Relaxed structures from a DFT study of gaseous GeH3(NiPr2); name: (diisopropylamino)germane

They can include metastable forms and fragments. An ion may have rearranged or come apart. Learned potentials proposed many of the starting structures.

The neutral form of GeH3(NiPr2) (6 C, 1 Ge, 17 H and 1 N atoms, singlet), relaxed in ωB97X-D3(BJ):
25
pbc="F F F"
Ge 1.719 -0.936 -1.173
H 1.579 -2.466 -1.136
H 1.503 -0.464 -2.633
H 3.127 -0.505 -0.731
C 0.498 1.514 1.817
C 0.742 1.228 0.332
C -0.065 2.174 -0.566
N 0.545 -0.191 0.019
C -0.814 -0.73 0.144
C -0.822 -1.977 1.033
C -1.481 -1.007 -1.209
H 1.12 0.855 2.441
H -0.556 1.353 2.094
H 0.744 2.561 2.058
H 1.811 1.433 0.143
H -1.149 2.046 -0.411
H 0.178 3.227 -0.349
H 0.151 1.985 -1.629
H -1.419 0.038 0.652
H -0.396 -1.744 2.021
H -0.215 -2.78 0.584
H -1.845 -2.363 1.171
H -2.525 -1.334 -1.077
H -0.955 -1.81 -1.753
H -1.476 -0.108 -1.844

The cation of GeH3(NiPr2) (6 C, 1 Ge, 17 H and 1 N atoms, charge +1, doublet), relaxed in ωB97X-D3(BJ):
25
pbc="F F F"
Ge 1.704 -0.633 -1.056
H 2.064 -2.022 -0.547
H 1.168 -0.594 -2.482
H 2.747 0.428 -0.75
C 0.57 2.282 0.252
C 0.192 0.973 0.953
C 1.158 0.603 2.089
N 0.151 -0.141 0.006
C -1.116 -0.849 -0.146
C -0.944 -2.285 -0.627
C -2 -0.012 -1.095
H -0.088 2.486 -0.605
H 1.615 2.283 -0.09
H 0.455 3.104 0.973
H -0.824 1.068 1.368
H 2.193 0.509 1.726
H 1.138 1.406 2.841
H 0.862 -0.335 2.581
H -1.586 -0.845 0.853
H -0.294 -2.865 0.044
H -0.545 -2.334 -1.653
H -1.929 -2.771 -0.642
H -2.978 -0.508 -1.181
H -1.55 0.046 -2.098
H -2.163 1.006 -0.714

The neutral form of GeH2(NiPr2) (6 C, 1 Ge, 16 H and 1 N atoms, doublet), relaxed in ωB97X-D3(BJ):
24
pbc="F F F"
Ge 0.73 2.227 -0.646
H 2.152 2.176 -1.275
H -0.295 2.711 -1.708
C -1.934 0.941 0.671
C -1.048 0.001 -0.153
C -1.638 -0.255 -1.543
N 0.335 0.481 -0.254
C 1.381 -0.332 0.375
C 1.207 -0.46 1.893
C 1.51 -1.7 -0.303
H -1.503 1.108 1.669
H -2.036 1.921 0.175
H -2.946 0.522 0.79
H -1.02 -0.964 0.379
H -2.658 -0.666 -1.47
H -1.012 -0.967 -2.102
H -1.686 0.681 -2.121
H 2.329 0.205 0.198
H 0.284 -1.002 2.151
H 1.162 0.537 2.36
H 2.051 -1.012 2.337
H 0.603 -2.31 -0.163
H 1.678 -1.578 -1.384
H 2.356 -2.264 0.121

The cation of GeH2(NiPr2) (6 C, 1 Ge, 16 H and 1 N atoms, charge +1, singlet), relaxed in ωB97X-D3(BJ):
24
pbc="F F F"
Ge 0.744 1.972 -1.011
H 2.215 2.342 -1.024
H -0.337 2.832 -1.634
C -1.928 0.971 0.671
C -1.076 0 -0.144
C -1.641 -0.268 -1.538
N 0.334 0.484 -0.231
C 1.405 -0.355 0.384
C 1.206 -0.463 1.894
C 1.5 -1.71 -0.314
H -1.491 1.145 1.665
H -2.036 1.941 0.156
H -2.94 0.562 0.807
H -1.022 -0.953 0.397
H -2.645 -0.709 -1.46
H -1.001 -0.965 -2.098
H -1.74 0.666 -2.118
H 2.349 0.187 0.204
H 0.287 -1.013 2.149
H 1.162 0.531 2.364
H 2.05 -1.013 2.334
H 0.594 -2.316 -0.159
H 1.663 -1.592 -1.395
H 2.348 -2.275 0.101

The anion of GeH2(NiPr2) (6 C, 1 Ge, 16 H and 1 N atoms, charge -1, singlet), relaxed in ωB97X-D3(BJ):
24
pbc="F F F"
Ge 0.724 2.39 -0.381
H 1.913 2.547 0.696
H 1.745 1.903 -1.556
C -2.214 0.843 0.685
C -1.118 0.123 -0.115
C -1.425 0.214 -1.623
N 0.196 0.626 0.258
C 1.225 -0.377 0.479
C 0.959 -1.222 1.739
C 1.515 -1.284 -0.731
H -2.053 0.691 1.764
H -2.158 1.926 0.485
H -3.225 0.484 0.417
H -1.177 -0.949 0.157
H -2.41 -0.228 -1.863
H -0.656 -0.306 -2.214
H -1.429 1.27 -1.939
H 2.147 0.194 0.672
H 0.045 -1.833 1.637
H 0.828 -0.559 2.609
H 1.797 -1.914 1.944
H 0.655 -1.937 -0.962
H 1.731 -0.662 -1.614
H 2.386 -1.938 -0.542
